Relaxed structures: P-3m1 Ti2O(0001) on Im-3m W(111)

7 cells of Ti2O(0001) on 3 of W(111), with [5-4-10] along [1-21]; the film is strained by −0.8% and −0.8% in the plane and +0.6% along its normal. The learned potential PET-MAD placed the film on the substrate, for up to three pairs of terminations. DFT then relaxed up to 6 Å on each side of the interface, with the rest of the substrate held and the rest of the film rigid, and the same atoms of each slab alone.

The interface (21 O, 42 Ti and 39 W atoms), relaxed in r2SCAN+rVV10:
102
Lattice="0 7.7376 0 -6.7009 -3.8688 0 0 0 40.32" pbc="T T F"
W -4.463 -0.004 7.415
W -6.696 3.865 7.415
W -2.229 3.865 7.415
W -6.694 1.286 8.145
W -2.227 1.286 8.145
W -4.461 5.154 8.145
W -6.697 -1.295 8.932
W -4.463 2.573 8.932
W -2.229 6.442 8.932
W -4.463 -0.002 9.902
W -6.697 3.867 9.902
W -2.23 3.867 9.902
W -6.698 1.288 10.818
W -2.231 1.288 10.818
W -4.464 5.157 10.818
W -6.699 -1.29 11.728
W -4.465 2.579 11.728
W -2.232 6.447 11.728
W -4.467 0 12.651
W 0 0 12.651
W -2.234 3.869 12.651
W -2.232 1.29 13.576
W -4.469 5.155 13.576
W -0.002 5.16 13.576
W -6.7 -1.287 14.472
W -2.238 -1.289 14.471
W -4.467 2.575 14.473
W -4.467 -0.002 15.369
W -0.001 0 15.368
W -2.234 3.868 15.379
W -2.237 1.298 16.281
W -4.458 5.155 16.28
W -0.008 5.151 16.281
W -6.695 -1.274 17.194
W -2.253 -1.293 17.194
W -4.457 2.564 17.193
W -0.001 7.736 17.994
W -4.469 0 18.1
W -2.235 3.868 18.143
Ti -2.059 1.429 19.176
Ti -4.438 4.932 19.177
Ti -0.213 5.242 19.177
Ti -6.245 -1.047 19.98
Ti -2.674 -1.019 19.981
Ti -4.49 2.062 19.979
Ti -0.006 0 20.416
Ti -2.236 3.866 20.867
Ti -4.207 -1.718 22.134
Ti -6.089 0.626 22.135
Ti -3.124 1.084 22.134
Ti -0.357 1.744 22.331
Ti -5.02 3.297 22.33
Ti -1.342 6.56 22.335
O -4.474 -0.003 23.468
O -5.416 -2.751 23.559
O -1.625 0.556 23.558
O -6.383 2.186 23.56
O -3.525 2.703 23.577
O -0.594 3.336 23.576
O -2.607 5.558 23.576
Ti -5.732 -1.105 24.814
Ti -2.893 -0.541 24.813
Ti -0.008 -0.003 24.81
Ti -4.802 1.637 24.814
Ti -1.929 2.238 24.797
Ti -3.808 4.409 24.797
Ti -0.989 4.95 24.797
Ti -4.156 -1.661 27.047
Ti -6.07 0.55 27.047
Ti -3.198 1.102 27.047
Ti -0.327 1.655 27.047
Ti -5.113 3.313 27.047
Ti -2.241 3.866 27.047
Ti -1.284 6.629 27.047
O -5.433 -2.767 28.356
O -4.475 -0.003 28.356
O -1.603 0.549 28.356
O -6.39 2.207 28.356
O -3.518 2.76 28.356
O -0.646 3.313 28.356
O -2.561 5.523 28.356
Ti -5.753 -1.112 29.632
Ti -2.881 -0.559 29.632
Ti -4.795 1.652 29.632
Ti -1.924 2.204 29.632
Ti -3.838 4.415 29.632
Ti -0.966 4.968 29.632
Ti -0.009 7.731 29.632
Ti -4.158 -1.659 31.983
Ti -6.072 0.552 31.983
Ti -3.2 1.104 31.983
Ti -0.329 1.657 31.983
Ti -5.115 3.315 31.983
Ti -2.243 3.868 31.983
Ti -1.286 6.631 31.983
O -5.433 -2.765 32.879
O -4.476 -0.001 32.879
O -1.604 0.551 32.879
O -6.391 2.209 32.879
O -3.519 2.762 32.879
O -0.647 3.315 32.879
O -2.562 5.525 32.879

The strained slab of P-3m1 Ti2O(0001) alone (21 O and 42 Ti atoms), relaxed in r2SCAN+rVV10:
63
Lattice="0 7.7376 0 -6.7009 -3.8688 0 0 0 25.92" pbc="T T F"
Ti -5.755 -1.118 6.527
Ti -2.882 -0.565 6.527
Ti -4.797 1.646 6.527
Ti -1.925 2.199 6.527
Ti -3.84 4.409 6.527
Ti -0.969 4.963 6.527
Ti -0.011 7.725 6.528
Ti -4.159 -1.67 8.723
Ti -6.073 0.541 8.723
Ti -3.202 1.093 8.723
Ti -0.33 1.646 8.724
Ti -5.116 3.304 8.724
Ti -2.244 3.857 8.723
Ti -1.287 6.62 8.724
O -5.435 -2.776 10.041
O -4.478 -0.012 10.041
O -1.606 0.54 10.041
O -6.393 2.198 10.041
O -3.521 2.751 10.041
O -0.649 3.304 10.041
O -2.564 5.514 10.041
Ti -5.754 -1.117 11.354
Ti -2.882 -0.564 11.354
Ti -4.797 1.646 11.354
Ti -1.925 2.199 11.354
Ti -3.839 4.41 11.354
Ti -0.968 4.962 11.354
Ti -0.01 7.726 11.354
Ti -4.158 -1.671 13.577
Ti -6.073 0.539 13.577
Ti -3.201 1.092 13.577
Ti -0.329 1.645 13.577
Ti -5.115 3.303 13.577
Ti -2.244 3.855 13.577
Ti -1.286 6.619 13.577
O -5.435 -2.777 14.887
O -4.478 -0.014 14.887
O -1.606 0.539 14.887
O -6.392 2.197 14.887
O -3.52 2.75 14.887
O -0.648 3.302 14.887
O -2.563 5.513 14.887
Ti -5.755 -1.122 16.163
Ti -2.883 -0.57 16.163
Ti -4.798 1.641 16.163
Ti -1.926 2.194 16.163
Ti -3.84 4.405 16.163
Ti -0.969 4.957 16.163
Ti -0.011 7.721 16.163
Ti -4.16 -1.669 18.514
Ti -6.074 0.541 18.514
Ti -3.203 1.094 18.514
Ti -0.331 1.647 18.514
Ti -5.117 3.305 18.514
Ti -2.245 3.857 18.514
Ti -1.288 6.621 18.514
O -5.436 -2.775 19.41
O -4.478 -0.012 19.41
O -1.606 0.541 19.41
O -6.393 2.199 19.41
O -3.521 2.752 19.41
O -0.649 3.304 19.41
O -2.564 5.515 19.41
